Relaxed surfaces of BP (P63/mmc)

Miller indices refer to the conventional cell with roughly a = 3.2 Å, c = 7.0 Å. A slab's termination, or an adsorbate's site, needn't be the most stable one. Unless it was free, the lattice is the bulk crystal's, which may come from another functional.

A (0001) slab (4 B and 4 P atoms), relaxed in r2SCAN+rVV10:
8
Lattice="3.2025 0 0 -1.6012 2.7734 0 0 0 25.5615" pbc="T T F"
B 1.601 0.924 6.708
P 0 1.849 6.706
P 1.601 0.924 10.764
B 0 1.849 10.764
B 1.601 0.924 14.797
P 0 1.849 14.797
P 1.601 0.924 18.855
B 0 1.849 18.854
